Relaxed surfaces of Ac2O3 (P-3m1)

Miller indices refer to the conventional cell with roughly a = 4.1 Å, c = 6.3 Å. A slab's termination, or an adsorbate's site, needn't be the most stable one. Unless it was free, the lattice is the bulk crystal's, which may come from another functional.

A (01-11) slab (10 Ac and 15 O atoms), relaxed in r2SCAN:
25
Lattice="4.077 0 0 -2.0385 7.2398 0 0 0 30.0442" pbc="T T F"
O 2.039 4.069 7.957
Ac 0 5.23 8.56
O 0 0.09 9.029
Ac 2.039 1.922 9.12
O 0 3.103 9.797
O 0 5.757 10.937
Ac 2.039 6.985 11.599
O 2.039 1.71 11.746
Ac 0 3.595 12.184
O 2.039 4.782 12.905
O 0 0.344 14.043
Ac 2.039 1.517 14.785
O 0 3.444 15.022
Ac 2.039 5.371 15.259
O 0 6.544 16.001
O 2.039 2.106 17.139
Ac 0 3.293 17.861
O 2.039 5.178 18.298
Ac 0 7.143 18.445
O 0 1.131 19.107
O 0 3.785 20.247
Ac 2.039 4.966 20.924
O 0 6.798 21.015
Ac 0 1.658 21.484
O 2.039 2.819 22.087

A (01-12) slab (24 Ac and 36 O atoms), relaxed in r2SCAN:
60
Lattice="8.1541 0 0 0 9.4771 0 0 0 29.9286" pbc="T T F"
O 0 5.835 8.042
O 4.077 6.217 8.097
Ac 1.882 7.314 8.256
Ac 6.272 7.314 8.256
O 0 8.855 8.283
Ac 0 4.381 9.949
Ac 4.077 4.543 9.89
O 1.968 5.804 10.154
O 6.187 5.804 10.154
O 2.168 8.756 10.277
O 5.986 8.756 10.277
Ac 0 0.568 10.402
O 2.175 2.697 10.397
O 5.979 2.697 10.397
Ac 4.077 0.764 10.726
Ac 2.044 7.125 12.197
Ac 6.11 7.125 12.197
O 0 5.164 12.447
O 4.077 5.229 12.41
O 0 8.469 12.367
O 0 1.931 12.647
O 4.077 8.487 12.584
O 4.077 1.932 12.814
Ac 2.012 3.293 12.97
Ac 6.142 3.293 12.97
Ac 0 0.278 14.498
Ac 4.077 0.297 14.649
O 2.022 1.625 14.908
O 6.132 1.625 14.908
O 2.022 4.684 15.02
O 6.132 4.684 15.02
O 1.958 7.893 14.964
O 6.196 7.893 14.964
Ac 4.077 6.012 15.28
Ac 0 6.031 15.43
Ac 2.012 3.015 16.959
Ac 6.142 3.015 16.959
O 4.077 4.377 17.115
O 0 4.378 17.281
O 4.077 7.299 17.345
O 0 1.145 17.482
O 4.077 1.08 17.518
O 0 7.317 17.562
Ac 2.044 8.66 17.732
Ac 6.11 8.66 17.732
Ac 4.077 5.545 19.202
O 2.175 3.611 19.532
O 5.979 3.611 19.532
Ac 0 5.741 19.526
O 2.168 7.03 19.651
O 5.986 7.03 19.651
O 1.968 0.504 19.775
O 6.187 0.504 19.775
Ac 4.077 1.766 20.039
Ac 0 1.927 19.979
O 0 6.931 21.646
Ac 1.882 8.471 21.672
Ac 6.272 8.471 21.672
O 4.077 0.092 21.832
O 0 0.474 21.886

A (0001) slab (4 Ac and 6 O atoms), relaxed in r2SCAN:
10
Lattice="4.077 0 0 -2.0385 3.5308 0 0 0 26.6224" pbc="T T F"
O 0 2.354 7.967
Ac 2.039 1.177 8.584
O 0 0 10.155
Ac 0 2.354 11.696
O 2.039 1.177 12.401
O 0 2.354 14.222
Ac 2.039 1.177 14.927
O 0 0 16.467
Ac 0 2.354 18.038
O 2.039 1.177 18.656

A (01-11) slab (14 Ac and 21 O atoms), relaxed in r2SCAN with the first 11 atoms held:
35
Lattice="4.077 0 0 -2.0385 7.2398 0 0 0 36.2091" pbc="T T F"
O 0 3.444 15.022
Ac 2.039 5.377 15.29
O 0 6.557 15.979
O 2.039 2.053 17.147
Ac 0 3.233 17.836
O 2.039 5.166 18.105
Ac 0 7.099 18.373
O 0 1.039 19.062
O 0 3.775 20.23
Ac 2.039 4.955 20.919
O 0 6.888 21.187
O 2.039 4.064 7.962
Ac 0 5.226 8.562
O 0 0.089 9.031
Ac 2.039 1.918 9.129
O 0 3.101 9.803
O 0 5.758 10.936
Ac 2.039 6.98 11.603
O 2.039 1.703 11.765
Ac 0 3.604 12.19
O 2.039 4.78 12.908
O 0 0.356 14.04
Ac 2.039 1.523 14.749
Ac 0 1.569 21.46
O 2.039 2.736 22.169
O 2.039 5.552 23.301
Ac 0 6.728 24.02
O 0 1.389 24.444
Ac 2.039 3.352 24.606
O 0 4.574 25.273
O 0 7.231 26.406
Ac 0 1.174 27.08
O 2.039 3.003 27.178
Ac 0 5.106 27.648
O 2.039 6.268 28.248
